Relaxed point defects in Ba2TiO4 (I4/mmm)

Each is one defect in a periodic cell, named by the atoms that it adds and removes. Nearby atoms may have rearranged, and its site needn't be the most stable one. Unless it was free, the lattice is the bulk crystal's, which may come from another functional.

One O vacancy (Ba18O35Ti9, net moment 1.5 μB), relaxed in r2SCAN:
62
Lattice="-6.0088 -6.0088 -6.6738 -6.0088 6.0088 -6.6738 6.0088 6.0088 -6.6738" pbc="T T T"
Ba -6.009 2.011 -15.263
Ba -2.044 2.044 -15.271
O -4.01 4.01 -15.318
Ba -2.011 6.009 -15.263
O -10.07 0 -13.303
Ti -7.999 0 -13.334
O -6.009 0 -13.343
Ti -4.018 0 -13.334
O -1.947 0 -13.303
O 0 1.947 -13.303
O -8.014 1.998 -13.338
O -4.004 1.998 -13.338
O -6.009 4.005 -13.327
Ti -4.009 4.009 -13.333
O -1.998 4.004 -13.338
Ti 0 4.018 -13.334
O -4.005 6.009 -13.327
O 0 6.009 -13.343
O -1.998 8.014 -13.338
Ti 0 7.999 -13.334
O 0 10.07 -13.303
O -8.021 0 -11.36
O -3.997 0 -11.36
Ba -6.009 2.005 -11.41
Ba -2.036 2.036 -11.435
O 0 3.997 -11.36
Ba -2.005 6.009 -11.41
O 0 8.021 -11.36
O -3.995 3.995 -11.35
Ba -3.965 -3.965 -8.597
O -6.009 -2.034 -8.633
O -1.999 -1.999 -8.644
Ba -3.997 0 -8.589
O -6.009 2.034 -8.633
O -1.999 1.999 -8.644
O 1.999 1.999 -8.644
Ba -3.965 3.965 -8.597
Ba 0 3.997 -8.589
Ba 3.965 3.965 -8.597
O -2.034 6.009 -8.633
O 2.034 6.009 -8.633
Ba 0 0 -8.499
O -4.011 -2.005 -6.664
Ti -2 -2 -6.66
O -2.004 0 -6.653
O -4.011 2.005 -6.664
Ti -2 2 -6.66
O 0 2.004 -6.653
Ti 2 2 -6.66
O -2.005 4.011 -6.664
O 2.005 4.011 -6.664
Ba -3.973 -3.973 -4.761
Ba 0 0 -4.754
Ba -3.973 3.973 -4.761
Ba 3.973 3.973 -4.761
O -2.014 -2.014 -4.676
Ba -4.004 0 -4.736
O -2.014 2.014 -4.676
O 2.014 2.014 -4.676
Ba 0 4.004 -4.736
O 0 0 -2.05
Ti 0 0 -0.219
